Relaxed structures from a DFT study of Mg on Zn's site next to interstitial O in InGaZnO4 (P2/m); Ga and Zn ordered in rows

They can include metastable forms, forms that only their symmetry keeps from distorting, and reference structures, such as a clean host or a free molecule. Many lattices were held, and may come from another functional. Learned potentials proposed many of the starting structures, and made any amorphous part.

A supercell with the defect (24 Ga, 24 In, 1 Mg, 97 O and 23 Zn atoms, charge +2), relaxed in r2SCAN:
169
Lattice="-6.6269 -7.6318 8.5523 -6.6422 7.5823 -8.6074 -3.3892 -9.5682 -8.6349" pbc="T T T"
O -9.948 -1.968 -14.995
Ga -8.386 -2.914 -14.529
O -13.357 -5.806 -12.814
O -6.761 -5.737 -12.837
O -9.985 -0.099 -12.812
O -9.967 -5.737 -12.703
O -11.629 -2.927 -12.71
O -8.349 -2.92 -12.701
O -8.319 2.796 -12.649
In -11.677 -4.839 -11.693
In -8.335 0.88 -11.657
In -8.365 -4.842 -11.57
In -10.015 -1.972 -11.645
In -6.674 -1.941 -11.567
O -11.68 -6.74 -10.699
O -6.701 -3.88 -10.638
O -8.385 -1.018 -10.619
O -8.356 -6.758 -10.545
O -10.034 -3.855 -10.521
Ga -13.254 -9.535 -8.727
Zn -11.671 -6.715 -8.723
Zn -5.071 -6.68 -8.714
Zn -6.688 -3.863 -8.652
Ga -6.773 -9.596 -8.619
Ga -8.373 -6.738 -8.595
Ga -10.027 -3.891 -8.582
Zn -8.318 -0.991 -8.642
Ga -5.012 -0.988 -8.576
Ga -6.67 1.858 -8.581
O -13.393 -7.686 -8.462
O -8.401 -4.851 -8.455
O -6.743 -7.713 -8.414
O -10.088 -1.969 -8.351
O -6.708 3.756 -8.44
Mg -3.633 -9.464 -8.339
O -9.988 -7.656 -8.315
O -11.649 -4.796 -8.302
O -4.985 -4.779 -8.276
O -6.616 -1.924 -8.316
O -8.284 0.952 -8.278
O -13.53 -9.684 -6.687
O -15.004 -6.752 -6.491
O -8.393 -6.743 -6.488
O -10.023 -3.935 -6.492
O -5.038 -1.001 -6.453
O -6.677 1.882 -6.457
O -4.957 4.884 -6.476
O -9.992 -9.555 -6.367
O -6.774 -9.592 -6.44
O -11.627 -6.723 -6.365
O -3.394 -3.873 -6.442
O -13.266 -3.843 -6.352
O -6.629 -3.817 -6.355
O -8.227 -0.948 -6.38
O -8.349 4.66 -6.435
O -4.987 -6.667 -6.287
O -9.931 1.868 -6.304
Ga -8.378 -10.528 -6.171
Ga -9.999 -7.672 -6.17
Ga -11.653 -4.832 -6.17
Zn -9.898 -1.994 -6.176
Zn -5.114 -10.566 -6.052
Zn -11.716 -10.531 -6.146
Zn -13.329 -7.716 -6.122
Zn -6.694 -7.657 -6.084
Ga -3.351 -7.589 -6.117
Ga -5.008 -4.78 -6.144
Ga -6.632 -1.935 -6.136
Zn -3.35 -1.941 -6.07
Ga -8.283 0.939 -6.147
Zn -4.983 0.934 -6.065
Zn -8.317 -4.823 -6.05
O -11.662 -1.086 -6.007
Zn -6.622 3.806 -6.044
O -10.007 -13.325 -4.155
O -11.698 -10.486 -4.164
O -8.371 -10.536 -4.231
O -9.981 -7.674 -4.228
O -11.638 -4.826 -4.235
O -5.006 -4.784 -4.199
O -9.726 -2.059 -4.176
O -6.614 -1.958 -4.203
O -8.276 0.923 -4.219
O -13.305 -7.718 -4.138
O -6.665 -7.657 -4.104
O -8.257 -4.838 -4.079
O -3.352 -1.953 -4.086
O -4.944 0.939 -4.084
O -11.654 0.898 -4.022
In -11.513 -1.175 -3.641
In -11.693 -12.41 -3.165
In -8.357 -12.418 -3.083
In -10.009 -9.577 -3.12
In -6.704 -9.58 -3.148
In -11.642 -6.733 -3.135
In -8.317 -6.739 -3.059
In -5.017 -6.692 -3.143
In -13.303 -3.904 -3.072
In -9.923 -3.911 -3.083
In -6.642 -3.858 -3.05
In -8.223 -1 -3.079
In -4.98 -0.986 -3.068
In -1.747 -1.017 -3.075
In -9.943 1.854 -3.06
In -6.628 1.881 -3.083
In -3.328 1.898 -3.069
In -3.355 -3.857 -3.04
O -11.609 -2.893 -2.212
O -11.71 -14.337 -2.143
O -6.703 -11.457 -2.078
O -8.342 -8.658 -2.068
O -9.999 -5.802 -2.073
O -6.607 -0.029 -2.056
O -8.387 -14.333 -1.982
O -10.034 -11.473 -1.994
O -11.628 -8.613 -1.972
O -5.035 -8.601 -2.012
O -13.287 -5.802 -1.978
O -3.392 -5.792 -2.05
O -5.009 -2.901 -2.032
O -9.744 -0.005 -1.981
O -6.631 -5.782 -1.924
O -8.282 -2.914 -1.929
O -1.697 -2.872 -1.905
O -3.299 -0.019 -1.925
O -12.073 -0.188 -1.654
O -11.768 -0.787 -0.306
Ga -5.009 -8.608 -0.155
Zn -11.639 -2.961 -0.246
Zn -6.688 -11.442 -0.098
Zn -8.318 -8.62 -0.092
Zn -9.968 -5.77 -0.094
Zn -3.358 -5.76 -0.074
Zn -5 -2.895 -0.056
Zn -6.642 -0.011 -0.087
Ga -8.379 -14.305 -0.035
Ga -10.016 -11.478 -0.047
Ga -6.662 -5.777 0.005
Ga -8.314 -2.912 -0.006
Ga -1.719 -2.901 0.031
O -8.391 -12.428 0.142
O -10.024 -9.599 0.172
O -11.678 -6.735 0.178
O -6.704 -3.896 0.223
O -8.337 -1.018 0.221
O -9.996 -15.198 0.313
O -5.052 -6.794 0.289
O -8.27 -6.687 0.311
O -9.956 -3.81 0.263
O -3.309 -3.839 0.331
O -4.967 -0.955 0.326
O -1.798 -1.022 0.283
O -6.555 -9.485 0.378
O -8.362 -2.904 2.119
O -6.685 -5.769 2.181
O -8.271 -8.57 2.256
O -9.895 -5.695 2.253
O -4.923 -2.843 2.261
Ga -6.668 -9.549 2.432
Ga -8.294 -6.687 2.447
Ga -9.976 -3.805 2.411
Zn -8.325 -12.404 2.531
Zn -4.987 -6.688 2.52
Zn -6.642 -3.816 2.499
Ga -3.325 -3.831 2.485
O -6.766 -9.575 4.43
O -8.257 -6.724 4.425
In -6.647 -5.64 5.466
O -6.863 -7.535 6.831
